Relaxed point defects in MgCd4O5 (R-3m)

Each is one defect in a periodic cell, named by the atoms that it adds and removes. Nearby atoms may have rearranged, and its site needn't be the most stable one. Unless it was free, the lattice is the bulk crystal's, which may come from another functional.

Cd in place of one O atom (Cd129Mg32O159, charge +2), loosely relaxed in r2SCAN+rVV10:
320
Lattice="-12.9362 0 0 -6.4681 -11.2031 0 -6.4681 3.7344 26.8817" pbc="T T T"
O -8.084 -8.403 -0.002
O -4.853 -8.403 -0.003
O -6.469 -5.599 0.001
O -8.083 -2.802 0.001
O -4.854 -2.802 0
O -1.617 -2.798 -0.002
O -0.001 0.001 0.003
Mg -16.165 -9.332 1.128
Mg -12.936 -9.345 1.121
Mg -9.707 -9.332 1.128
Mg -6.468 -9.334 1.127
Mg -14.562 -6.531 1.119
Mg -11.31 -6.53 1.119
Mg -8.086 -6.525 1.129
Mg -4.849 -6.525 1.13
Mg -12.936 -3.74 1.128
Mg -9.695 -3.74 1.129
Mg -6.468 -3.733 1.144
Mg -3.241 -3.741 1.129
Mg -11.319 -0.933 1.126
Mg -8.076 -0.936 1.13
Mg -4.86 -0.936 1.129
Mg -1.617 -0.932 1.127
O -14.545 -10.271 2.245
O -11.327 -10.271 2.245
O -16.167 -7.46 2.245
O -12.936 -7.469 2.224
O -9.703 -7.459 2.245
O -14.559 -4.674 2.243
O -11.311 -4.674 2.243
O -17.782 -10.266 2.266
O -8.089 -10.265 2.267
O -6.467 -7.46 2.256
O -8.083 -4.666 2.271
O -4.851 -4.666 2.271
O -12.935 -1.871 2.267
O -9.695 -1.869 2.255
O -6.467 -1.866 2.271
O -3.239 -1.869 2.254
Cd -17.784 -8.374 3.642
Cd -14.526 -8.387 3.647
Cd -11.346 -8.386 3.644
Cd -8.086 -8.372 3.64
Cd -12.935 -5.636 3.641
Cd -14.575 -2.818 3.638
Cd -11.293 -2.819 3.638
Cd -9.676 -0.011 3.642
Cd -3.258 -0.011 3.64
Cd -16.166 -5.601 3.68
Cd -9.703 -5.602 3.681
Cd -6.467 -5.597 3.69
Cd -8.081 -2.802 3.69
Cd -4.852 -2.802 3.689
Cd -12.934 0.002 3.66
Cd -6.467 0.003 3.681
O -16.099 -9.296 5.011
O -9.774 -9.293 5.006
O -12.933 -3.828 5
O -19.402 -9.347 5.094
O -12.935 -9.337 5.079
O -17.784 -6.546 5.096
O -14.553 -6.536 5.079
O -11.317 -6.536 5.077
O -8.085 -6.546 5.097
O -16.156 -3.728 5.096
O -9.712 -3.729 5.097
O -6.466 -3.733 5.098
O -14.539 -0.927 5.093
O -11.329 -0.927 5.096
O -8.093 -0.926 5.097
O -4.839 -0.926 5.096
Cd -17.609 -10.165 6.29
Cd -8.262 -10.161 6.281
Cd -12.932 -2.089 6.268
Cd -14.522 -10.269 6.473
Cd -11.345 -10.269 6.472
Cd -12.934 -7.468 6.461
Cd -6.466 -7.466 6.482
Cd -16.154 -7.443 6.473
Cd -9.715 -7.442 6.472
Cd -14.565 -4.693 6.471
Cd -11.301 -4.694 6.471
Cd -8.078 -4.665 6.478
Cd -4.853 -4.664 6.478
Cd -9.699 -1.867 6.483
Cd -6.465 -1.872 6.478
Cd -3.231 -1.866 6.481
O -17.815 -8.456 7.874
O -8.049 -8.457 7.872
O -14.559 -8.406 7.857
O -11.306 -8.408 7.856
O -16.167 -5.598 7.873
O -12.934 -5.587 7.855
O -9.699 -5.6 7.874
O -6.465 -5.61 7.889
O -8.092 -2.795 7.89
O -4.838 -2.794 7.889
O -14.514 -2.734 7.87
O -11.351 -2.737 7.871
Cd -12.946 -0.023 7.878
O -9.764 0.002 7.875
O -6.464 0.001 7.873
O -3.158 0 7.873
Cd -16.165 -9.333 9.266
Cd -12.933 -9.33 9.269
Cd -9.699 -9.334 9.263
Cd -17.771 -6.507 9.275
Cd -14.547 -6.535 9.269
Cd -11.321 -6.536 9.268
Cd -8.096 -6.508 9.275
Cd -16.185 -3.759 9.274
Cd -9.684 -3.758 9.274
Cd -12.933 -3.73 9.261
Cd -6.465 -3.734 9.288
Cd -8.051 -0.935 9.275
Cd -4.88 -0.935 9.275
Cd -19.399 -9.125 9.461
Cd -14.748 -1.044 9.479
Cd -11.126 -1.037 9.469
O -16.18 -7.471 10.647
O -12.934 -7.467 10.641
O -9.688 -7.472 10.645
O -14.553 -4.651 10.645
O -11.315 -4.652 10.644
O -12.934 -1.85 10.645
O -14.539 0.928 10.648
O -8.092 0.925 10.647
O -4.837 0.924 10.645
O -19.402 -7.382 10.734
O -17.786 -4.668 10.668
O -8.081 -4.667 10.669
O -16.251 -1.916 10.744
O -9.621 -1.913 10.738
O -6.466 -1.867 10.668
O -11.324 0.93 10.651
Cd -21.041 -8.385 12.102
Cd -17.763 -8.384 12.105
Cd -14.549 -8.401 12.054
Cd -11.319 -8.401 12.052
Cd -19.402 -5.571 12.104
Cd -16.172 -5.598 12.066
Cd -12.934 -5.602 12.053
Cd -9.699 -5.598 12.064
Cd -17.817 -2.819 12.109
Cd -14.556 -2.83 12.107
Cd -11.313 -2.829 12.104
Cd -8.055 -2.818 12.106
Cd -16.198 0.012 12.107
Cd -12.933 0.002 12.082
Cd -9.672 0.011 12.106
Cd -6.466 -0.003 12.065
O -19.404 -9.331 13.438
O -12.935 -9.335 13.43
O -14.552 -6.534 13.43
O -11.319 -6.535 13.43
O -14.557 -0.935 13.436
O -11.314 -0.935 13.436
O -16.161 -9.331 13.453
O -9.708 -9.331 13.451
O -17.78 -6.528 13.466
O -8.092 -6.528 13.465
O -19.404 -3.736 13.493
O -16.172 -3.744 13.468
O -12.935 -3.741 13.451
O -9.699 -3.744 13.468
O -8.074 -0.931 13.468
O -4.861 -0.931 13.467
Cd -12.936 -7.469 14.845
Cd -19.404 -7.466 14.865
Cd -16.162 -7.463 14.864
Cd -9.71 -7.464 14.864
Cd -17.782 -4.671 14.885
Cd -14.553 -4.677 14.865
Cd -11.319 -4.677 14.865
Cd -8.09 -4.671 14.883
Cd -16.173 -1.868 14.865
Cd -12.936 -1.867 14.86
Cd -9.699 -1.868 14.865
Cd -6.468 -1.861 14.884
Cd -14.553 0.935 14.861
Cd -11.318 0.935 14.86
Cd -8.076 0.939 14.866
Cd -4.859 0.939 14.865
O -21.023 -8.403 16.231
O -17.786 -8.403 16.23
O -14.549 -8.399 16.229
O -11.323 -8.399 16.229
O -19.405 -5.605 16.246
O -16.165 -5.605 16.245
O -12.936 -5.606 16.229
O -9.708 -5.605 16.245
O -17.785 -2.799 16.247
O -14.552 -2.8 16.229
O -11.321 -2.801 16.23
O -8.088 -2.799 16.246
O -16.17 0.002 16.23
O -12.936 0 16.226
O -9.703 0.002 16.23
O -6.468 0.007 16.245
Cd -21.023 -6.538 17.637
Cd -17.787 -6.539 17.636
Cd -14.551 -6.537 17.634
Cd -11.323 -6.537 17.634
Cd -19.405 -3.735 17.639
Cd -16.168 -3.734 17.636
Cd -12.937 -3.736 17.628
Cd -9.706 -3.734 17.637
Cd -17.786 -0.931 17.637
Cd -14.554 -0.934 17.629
Cd -11.319 -0.934 17.629
Cd -8.088 -0.931 17.636
Cd -16.172 1.868 17.629
Cd -12.936 1.868 17.629
Cd -9.701 1.868 17.628
Cd -6.468 1.871 17.634
O -22.64 -7.471 19.012
O -19.405 -7.471 19.013
O -16.17 -7.471 19.012
O -12.937 -7.469 19.013
O -21.023 -4.669 19.016
O -17.787 -4.669 19.015
O -14.551 -4.668 19.012
O -11.323 -4.668 19.012
O -19.405 -1.866 19.015
O -16.169 -1.866 19.013
O -12.937 -1.867 19.008
O -9.705 -1.866 19.013
O -17.786 0.936 19.012
O -14.553 0.933 19.007
O -11.32 0.933 19.008
O -8.088 0.936 19.012
Cd -22.64 -5.602 20.402
Cd -19.405 -5.602 20.403
Cd -16.171 -5.602 20.402
Cd -12.938 -5.601 20.403
Cd -21.023 -2.801 20.404
Cd -17.788 -2.801 20.403
Cd -14.553 -2.8 20.401
Cd -11.321 -2.8 20.401
Cd -19.406 0.001 20.402
Cd -16.17 0.001 20.401
Cd -12.937 0 20.399
Cd -9.704 0.001 20.402
Cd -17.788 2.8 20.403
Cd -14.555 2.799 20.401
Cd -11.32 2.799 20.402
Cd -8.087 2.8 20.403
O -21.024 -6.536 21.793
O -17.789 -6.537 21.793
O -14.555 -6.536 21.792
O -11.321 -6.535 21.793
O -19.406 -3.735 21.794
O -16.171 -3.735 21.792
O -12.938 -3.734 21.793
O -9.705 -3.734 21.793
O -17.788 -0.933 21.792
O -14.554 -0.933 21.792
O -11.322 -0.933 21.792
O -8.088 -0.933 21.793
O -16.171 1.867 21.793
O -12.938 1.866 21.792
O -9.704 1.867 21.793
O -6.47 1.867 21.793
Cd -22.641 -7.47 23.173
Cd -19.407 -7.47 23.173
Cd -16.172 -7.47 23.173
Cd -12.939 -7.469 23.174
Cd -21.024 -4.669 23.173
Cd -17.788 -4.669 23.172
Cd -14.555 -4.669 23.173
Cd -11.322 -4.669 23.173
Cd -19.406 -1.867 23.173
Cd -16.171 -1.867 23.173
Cd -12.938 -1.867 23.173
Cd -9.706 -1.867 23.173
Cd -17.789 0.934 23.173
Cd -14.555 0.933 23.172
Cd -11.321 0.933 23.173
Cd -8.087 0.934 23.173
O -22.642 -5.604 24.615
O -19.406 -5.604 24.614
O -16.17 -5.604 24.614
O -12.938 -5.604 24.617
O -21.025 -2.801 24.614
O -17.787 -2.801 24.614
O -14.554 -2.802 24.616
O -11.323 -2.802 24.617
O -19.406 0.001 24.615
O -16.172 0.001 24.616
O -12.938 -0.001 24.617
O -9.705 0.001 24.616
O -17.791 2.801 24.618
O -14.557 2.798 24.617
O -11.32 2.798 24.616
O -8.086 2.801 24.617
Mg -24.256 -6.535 25.699
Mg -21.024 -6.537 25.697
Mg -17.786 -6.537 25.697
Mg -14.555 -6.535 25.7
Mg -22.642 -3.736 25.697
Mg -19.405 -3.735 25.697
Mg -16.169 -3.736 25.696
Mg -12.937 -3.735 25.701
Mg -21.023 -0.931 25.697
Mg -17.788 -0.931 25.697
Mg -14.552 -0.932 25.699
Mg -11.323 -0.933 25.7
Mg -19.406 1.867 25.7
Mg -16.172 1.867 25.701
Mg -12.938 1.864 25.7
Mg -9.703 1.867 25.701
O -21.024 -4.669 26.87
O -17.785 -4.669 26.87
O -19.405 -1.864 26.87
O -16.164 -1.864 26.871
O -9.709 -1.865 26.872
O -17.788 0.936 26.879
O -16.173 3.733 26.879
O -12.937 3.728 26.873
O -9.701 3.734 26.879

Cd in place of one O atom (Cd129Mg32O159, charge +4), relaxed in r2SCAN+rVV10:
320
Lattice="-12.9362 0 0 -6.4681 -11.2031 0 -6.4681 3.7344 26.8817" pbc="T T T"
Cd -19.397 -11.199 0.018
O -12.935 -11.202 0
O -14.538 -8.394 0.019
O -11.333 -8.394 0.019
O -8.146 -8.284 0.001
O -4.792 -8.29 -0.001
O -12.936 -5.617 0.02
O -9.702 -5.601 0
O -3.233 -5.601 0
O -11.248 -2.916 0.003
O -9.571 -0.003 0.002
Mg -16.111 -9.305 1.179
Mg -12.933 -9.304 1.194
Mg -9.753 -9.302 1.173
Mg -6.465 -8.911 1.221
Mg -11.342 -6.55 1.192
Mg -14.525 -6.549 1.192
Mg -8.127 -6.462 1.167
Mg -4.806 -6.461 1.167
Mg -12.929 -3.796 1.175
Mg -9.661 -3.809 1.167
Mg -3.274 -3.806 1.165
Mg -6.468 -3.733 1.17
Mg -10.949 -1.146 1.221
Mg -1.982 -1.143 1.218
Mg -7.999 -0.93 1.167
Mg -4.933 -0.931 1.165
O -17.946 -10.361 1.818
O -7.907 -10.368 1.794
O -12.933 -1.665 1.797
O -14.568 -10.268 2.295
O -11.291 -10.27 2.293
O -16.179 -7.484 2.293
O -12.932 -7.466 2.285
O -9.685 -7.485 2.296
O -6.465 -7.351 2.32
O -8.09 -4.671 2.267
O -4.84 -4.67 2.266
O -14.54 -4.643 2.291
O -11.325 -4.648 2.297
O -9.598 -1.924 2.322
O -6.464 -1.856 2.266
O -3.331 -1.922 2.319
Cd -12.932 0.002 3.516
Cd -17.761 -8.352 3.744
Cd -11.328 -8.393 3.749
Cd -8.102 -8.349 3.746
Cd -14.582 -2.843 3.744
Cd -11.279 -2.844 3.747
Cd -9.644 -0.006 3.745
Cd -3.285 -0.006 3.745
Cd -14.535 -8.392 3.751
Cd -16.171 -5.597 3.751
Cd -12.932 -5.615 3.75
Cd -9.693 -5.597 3.753
Cd -6.464 -5.56 3.758
Cd -8.045 -2.819 3.759
Cd -4.882 -2.819 3.758
Cd -6.464 -0.004 3.751
O -19.401 -9.364 4.934
O -14.524 -0.918 4.931
O -11.341 -0.919 4.935
O -9.672 -9.35 5.049
O -16.191 -9.349 5.052
O -12.931 -9.34 5.104
O -17.784 -6.526 5.117
O -14.553 -6.531 5.104
O -11.31 -6.532 5.105
O -8.079 -6.526 5.118
O -16.173 -3.735 5.116
O -12.932 -3.704 5.05
O -9.689 -3.736 5.119
O -6.463 -3.733 5.129
O -8.075 -0.937 5.117
O -4.853 -0.938 5.117
Cd -17.798 -10.278 6.454
Cd -14.547 -10.268 6.524
Cd -11.318 -10.268 6.524
Cd -8.066 -10.278 6.453
Cd -16.165 -7.466 6.523
Cd -12.932 -7.468 6.525
Cd -9.7 -7.467 6.524
Cd -6.464 -7.47 6.508
Cd -14.55 -4.67 6.524
Cd -11.315 -4.67 6.524
Cd -8.081 -4.667 6.546
Cd -4.846 -4.668 6.545
Cd -9.7 -1.865 6.509
Cd -6.464 -1.866 6.545
Cd -3.229 -1.866 6.508
Cd -12.932 -1.849 6.454
O -17.793 -8.421 7.839
O -8.073 -8.421 7.839
O -14.539 -2.783 7.838
O -11.328 -2.784 7.839
O -12.933 0 7.806
O -9.719 0.002 7.84
O -3.21 0.002 7.838
O -14.556 -8.405 7.869
O -11.309 -8.406 7.869
O -16.162 -5.604 7.892
O -12.933 -5.595 7.869
O -9.703 -5.604 7.892
O -6.464 -5.608 7.892
O -8.087 -2.796 7.892
O -4.841 -2.797 7.892
O -6.464 0.006 7.892
Cd -19.402 -9.342 9.265
Cd -16.176 -9.34 9.274
Cd -12.933 -9.334 9.291
Cd -9.692 -9.34 9.274
Cd -17.785 -6.542 9.289
Cd -14.55 -6.536 9.291
Cd -11.317 -6.536 9.291
Cd -8.081 -6.542 9.289
Cd -16.162 -3.73 9.289
Cd -12.934 -3.725 9.273
Cd -9.705 -3.73 9.289
Cd -6.465 -3.734 9.3
Cd -14.546 -0.93 9.265
Cd -11.321 -0.93 9.265
Cd -8.088 -0.931 9.289
Cd -4.842 -0.931 9.289
O -19.402 -7.478 10.649
O -16.16 -1.862 10.649
O -12.934 -1.86 10.638
O -9.708 -1.862 10.649
O -14.546 0.931 10.639
O -11.323 0.93 10.639
O -16.17 -7.475 10.651
O -12.934 -7.469 10.652
O -9.698 -7.475 10.651
O -17.782 -4.669 10.662
O -14.546 -4.662 10.651
O -11.322 -4.663 10.65
O -8.086 -4.67 10.661
O -6.466 -1.863 10.661
O -8.09 0.935 10.651
O -4.842 0.935 10.651
Cd -17.787 -8.406 12.049
Cd -14.55 -2.798 12.049
Cd -11.32 -2.798 12.049
Cd -16.166 0.001 12.05
Cd -12.935 0 12.047
Cd -9.704 0.001 12.049
Cd -21.019 -8.405 12.05
Cd -14.554 -8.403 12.052
Cd -11.316 -8.403 12.052
Cd -19.403 -5.604 12.054
Cd -16.168 -5.602 12.052
Cd -12.935 -5.6 12.052
Cd -9.702 -5.602 12.052
Cd -17.784 -2.799 12.054
Cd -8.086 -2.799 12.054
Cd -6.467 0.002 12.052
O -12.935 -9.334 13.441
O -17.784 -6.54 13.441
O -14.551 -6.536 13.441
O -11.32 -6.536 13.441
O -8.087 -6.539 13.441
O -16.165 -3.734 13.441
O -12.936 -3.734 13.441
O -9.706 -3.735 13.441
O -6.468 -3.734 13.441
O -14.551 -0.932 13.441
O -11.32 -0.933 13.441
O -8.087 -0.929 13.441
O -4.848 -0.93 13.441
O -12.935 1.865 13.441
O -9.702 1.867 13.441
O -3.233 1.867 13.441
Cd -19.404 -7.47 14.83
Cd -16.167 -7.469 14.832
Cd -12.936 -7.469 14.834
Cd -9.705 -7.469 14.832
Cd -17.785 -4.669 14.828
Cd -14.551 -4.67 14.832
Cd -11.322 -4.671 14.832
Cd -8.087 -4.669 14.828
Cd -16.169 -1.866 14.83
Cd -12.936 -1.869 14.83
Cd -9.703 -1.867 14.83
Cd -6.468 -1.864 14.828
Cd -14.554 0.934 14.83
Cd -11.318 0.935 14.83
Cd -8.084 0.937 14.832
Cd -4.852 0.936 14.832
O -21.029 -8.403 16.231
O -17.781 -8.404 16.231
O -14.548 -8.399 16.243
O -11.325 -8.399 16.242
O -19.405 -5.606 16.221
O -16.163 -5.606 16.233
O -12.937 -5.608 16.243
O -9.711 -5.606 16.233
O -17.785 -2.799 16.221
O -14.549 -2.806 16.231
O -11.325 -2.806 16.231
O -8.089 -2.799 16.22
O -16.173 0.007 16.231
O -12.937 0 16.23
O -9.701 0.007 16.231
O -6.469 0.009 16.233
Cd -21.028 -6.538 17.593
Cd -17.782 -6.538 17.593
Cd -14.55 -6.538 17.616
Cd -11.326 -6.539 17.616
Cd -19.405 -3.734 17.582
Cd -16.166 -3.739 17.593
Cd -12.937 -3.743 17.607
Cd -9.708 -3.738 17.593
Cd -17.79 -0.927 17.593
Cd -14.554 -0.933 17.59
Cd -11.321 -0.933 17.59
Cd -8.086 -0.927 17.592
Cd -16.179 1.872 17.607
Cd -12.938 1.866 17.59
Cd -9.696 1.872 17.607
Cd -6.469 1.873 17.616
O -22.661 -7.47 19.043
O -19.406 -7.474 18.99
O -16.152 -7.471 19.041
O -21.029 -4.671 18.99
O -17.783 -4.672 18.99
O -14.544 -4.684 19.041
O -11.333 -4.685 19.043
O -19.407 -1.86 18.99
O -16.168 -1.865 18.99
O -12.938 -1.874 19.012
O -9.708 -1.865 18.99
O -14.562 0.938 19.012
O -11.315 0.937 19.011
O -17.798 0.952 19.042
O -8.078 0.952 19.042
O -12.938 -7.469 19.075
Cd -19.405 -5.603 20.337
Cd -21.024 -2.8 20.337
Cd -17.789 -2.801 20.337
Cd -22.641 -5.602 20.373
Cd -16.17 -5.604 20.375
Cd -12.939 -5.62 20.427
Cd -14.557 -2.799 20.358
Cd -11.321 -2.798 20.357
Cd -19.407 0.002 20.374
Cd -16.172 -0.002 20.358
Cd -12.939 0 20.356
Cd -9.707 -0.002 20.358
Cd -17.805 2.81 20.428
Cd -14.553 2.8 20.357
Cd -11.324 2.801 20.358
Cd -8.072 2.81 20.426
O -21.016 -6.529 21.764
O -17.793 -6.532 21.767
O -12.939 -3.764 21.83
O -19.407 -3.735 21.754
O -16.181 -3.733 21.765
O -9.697 -3.733 21.765
O -17.792 -0.943 21.764
O -14.562 -0.936 21.776
O -11.319 -0.937 21.775
O -8.086 -0.939 21.766
O -16.2 1.882 21.832
O -12.941 1.872 21.776
O -9.682 1.88 21.826
O -14.53 -6.549 21.942
O -6.469 1.896 21.945
O -11.345 -6.55 21.95
Cd -22.583 -7.46 23.134
Cd -19.405 -7.464 23.129
Cd -16.222 -7.466 23.139
Cd -20.99 -4.648 23.124
Cd -17.824 -4.65 23.123
Cd -14.59 -4.627 23.137
Cd -11.289 -4.624 23.135
Cd -19.408 -1.906 23.124
Cd -16.179 -1.872 23.129
Cd -12.94 -1.852 23.129
Cd -9.7 -1.87 23.128
Cd -17.771 0.88 23.135
Cd -14.544 0.925 23.13
Cd -11.337 0.925 23.128
Cd -8.111 0.889 23.138
Cd -12.937 -7.47 23.363
O -19.408 -5.611 24.616
O -22.545 -5.546 24.563
O -16.271 -5.544 24.564
O -21.031 -2.798 24.616
O -17.782 -2.797 24.615
O -14.548 -2.819 24.586
O -11.332 -2.822 24.587
O -19.407 -0.112 24.565
O -16.187 0.019 24.586
O -12.94 -0.001 24.594
O -9.697 0.012 24.586
O -14.582 2.802 24.586
O -11.307 2.799 24.586
O -7.948 2.885 25.03
O -12.945 -5.801 25.076
O -17.981 2.905 25.106
Mg -20.941 -6.538 25.716
Mg -17.871 -6.538 25.713
Mg -23.901 -6.323 25.66
Mg -14.915 -6.338 25.652
Mg -22.6 -3.661 25.716
Mg -19.404 -3.734 25.711
Mg -16.209 -3.662 25.715
Mg -12.942 -3.67 25.705
Mg -21.066 -1.006 25.714
Mg -17.746 -1.002 25.716
Mg -14.529 -0.918 25.688
Mg -11.348 -0.919 25.687
Mg -19.423 1.458 25.656
Mg -16.117 1.833 25.708
Mg -12.939 1.836 25.687
Mg -9.764 1.832 25.698
O -12.936 -1.846 26.862
O -8.152 0.83 26.877
O -14.536 0.925 26.863
O -11.336 0.924 26.861
O -9.826 3.733 26.878
